Relaxed structures: Fm-3m Rb2TeCl6(100) on P21/c TaON(100)

1 cell of Rb2TeCl6(100) on 2 of TaON(100), with [01-1] along [011]; the film is strained by +2.0% and −0.8% in the plane and −0.2% along its normal. The learned potential PET-MAD placed the film on the substrate, for up to three pairs of terminations. DFT then relaxed up to 6 Å on each side of the interface, with the rest of the substrate held and the rest of the film rigid, and the same atoms of each slab alone.

The interface (24 Cl, 32 N, 32 O, 8 Rb, 32 Ta and 4 Te atoms), relaxed in r2SCAN+rVV10:
132
Lattice="5.0313 5.1739 0 -5.0313 5.1739 0 0 0 56" pbc="T T F"
O 1.349 2.797 7.517
O -3.862 5.383 7.517
O 1.169 5.383 7.517
O 1.348 7.971 7.517
Ta 0.358 3.987 8.662
Ta -2.874 6.575 8.659
Ta 2.157 6.575 8.659
Ta 0.358 9.161 8.662
N -1.264 5.346 9.25
N 3.767 5.346 9.25
N -1.252 2.757 9.252
N -1.252 7.931 9.252
N 1.22 2.645 10.005
N -3.737 5.233 10.004
N 1.295 5.233 10.004
N 1.22 7.819 10.005
Ta -0.277 1.399 10.619
Ta -2.238 3.986 10.617
Ta 2.793 3.986 10.617
Ta -0.277 6.573 10.619
O -1.636 2.288 11.745
O -0.88 4.875 11.744
O 4.152 4.875 11.744
O -1.636 7.462 11.745
O 0.858 1.373 12.398
O -3.372 3.96 12.396
O 1.659 3.96 12.396
O 0.857 6.547 12.398
Ta 0.225 4.829 13.501
Ta -2.74 7.416 13.501
Ta 2.291 7.416 13.501
Ta 0.225 10.003 13.501
N -1.226 3.582 14.232
N -1.29 6.169 14.232
N 3.742 6.169 14.232
N -1.226 8.756 14.232
N 1.226 3.473 14.792
N -3.742 6.06 14.792
N 1.29 6.06 14.792
N 1.226 8.647 14.792
Ta -0.225 2.226 15.523
Ta -2.291 4.813 15.523
Ta 2.74 4.813 15.523
Ta -0.225 7.4 15.523
O -1.652 3.083 16.647
O -0.864 5.67 16.647
O 4.168 5.67 16.647
O -1.652 8.257 16.647
O 0.864 2.208 17.265
O -3.379 4.795 17.265
O 1.652 4.795 17.265
O 0.864 7.382 17.265
Ta 0.225 0.478 18.389
Ta -2.74 3.065 18.389
Ta 2.291 3.065 18.389
Ta 0.225 5.652 18.389
N -1.29 1.818 19.12
N -1.226 4.405 19.12
N 3.805 4.405 19.12
N -1.29 6.992 19.12
N 1.29 1.709 19.68
N -3.805 4.296 19.68
N 1.226 4.296 19.68
N 1.29 6.883 19.68
Ta -0.225 3.049 20.411
Ta -2.291 5.636 20.411
Ta 2.74 5.636 20.411
Ta -0.225 8.223 20.411
O -0.852 1.314 21.523
O -1.669 3.902 21.518
O 3.381 3.911 21.533
O -0.861 6.5 21.528
O 0.881 3.027 22.158
O -3.4 5.602 22.162
O 1.657 5.616 22.171
O 0.871 8.191 22.164
Ta 0.256 1.297 23.279
Ta -2.799 3.888 23.289
Ta 2.27 3.894 23.287
Ta 0.269 6.486 23.287
N -1.3 2.641 23.88
N -1.23 5.227 23.87
N -1.26 7.839 23.948
N 3.825 5.228 23.959
N 1.278 2.551 24.612
N 1.242 5.137 24.637
N -3.79 5.138 24.661
N 1.271 7.718 24.662
Ta -0.334 3.913 25.2
Ta -2.187 6.49 25.197
Ta 2.87 6.532 25.256
Ta -0.364 9.11 25.376
O -1.058 2.474 26.361
O -1.293 5.092 26.367
O 3.538 5.074 26.423
O -1.335 7.666 26.43
Cl 1.14 8.948 27.692
Rb -0.942 6.392 28.735
Te -3.673 3.887 30.532
Cl -3.669 6.404 30.624
Cl -1.135 3.865 30.73
Cl 1.434 6.528 30.846
Cl -1.143 9.03 30.751
Cl -3.654 3.967 32.983
Rb -1.108 1.312 33.074
Cl 1.385 3.846 33.121
Rb -1.131 6.461 33.153
Te 1.389 3.868 35.644
Cl -1.146 3.955 35.642
Cl 1.47 6.418 35.644
Cl -3.723 6.49 35.645
Cl -1.104 8.961 35.643
Rb -1.127 1.286 38.176
Cl -3.64 3.868 38.165
Cl 1.39 3.869 38.183
Rb -1.126 6.458 38.171
Cl -1.104 3.787 40.703
Te -3.642 3.868 40.704
Cl -3.561 6.418 40.704
Cl 1.308 6.49 40.705
Cl -1.146 9.129 40.703
Rb -1.127 1.285 43.19
Cl -3.642 3.866 43.255
Cl 1.38 3.876 43.326
Rb -1.128 6.457 43.296
Cl 1.427 6.418 45.746
Cl -3.665 6.489 45.723
Cl -1.163 3.855 45.797
Cl -1.098 9.058 45.764
Te 1.388 3.872 45.86
Rb -1.089 1.26 47.835
Cl 1.408 3.861 48.455

The strained slab of Fm-3m Rb2TeCl6(100) alone (24 Cl, 8 Rb and 4 Te atoms), relaxed in r2SCAN+rVV10:
36
Lattice="5.0313 5.1739 0 -5.0313 5.1739 0 0 0 33.6" pbc="T T F"
Cl -3.639 3.844 6.552
Rb -1.105 6.445 7.131
Te -3.647 3.873 9.142
Cl -1.099 3.908 9.223
Cl -3.639 6.424 9.214
Cl -1.16 9.008 9.203
Cl 1.377 6.493 9.259
Rb -1.131 1.294 11.673
Cl -3.656 3.893 11.671
Cl 1.388 3.865 11.728
Rb -1.132 6.463 11.774
Te 1.386 3.87 14.269
Cl -1.149 3.957 14.267
Cl 1.467 6.421 14.269
Cl -3.727 6.492 14.27
Cl -1.107 8.963 14.268
Rb -1.13 1.288 16.802
Cl -3.643 3.87 16.791
Cl 1.387 3.871 16.808
Rb -1.129 6.46 16.796
Cl -1.107 3.789 19.329
Te -3.645 3.87 19.329
Cl -3.564 6.421 19.33
Cl 1.305 6.492 19.331
Cl -1.149 9.131 19.328
Rb -1.131 1.287 21.815
Cl -3.645 3.868 21.88
Rb -1.131 6.46 21.922
Cl 1.377 3.878 21.951
Cl -3.668 6.491 24.348
Cl -1.166 3.857 24.423
Cl 1.423 6.42 24.371
Cl -1.101 9.06 24.39
Te 1.385 3.874 24.485
Rb -1.092 1.262 26.461
Cl 1.405 3.863 27.081
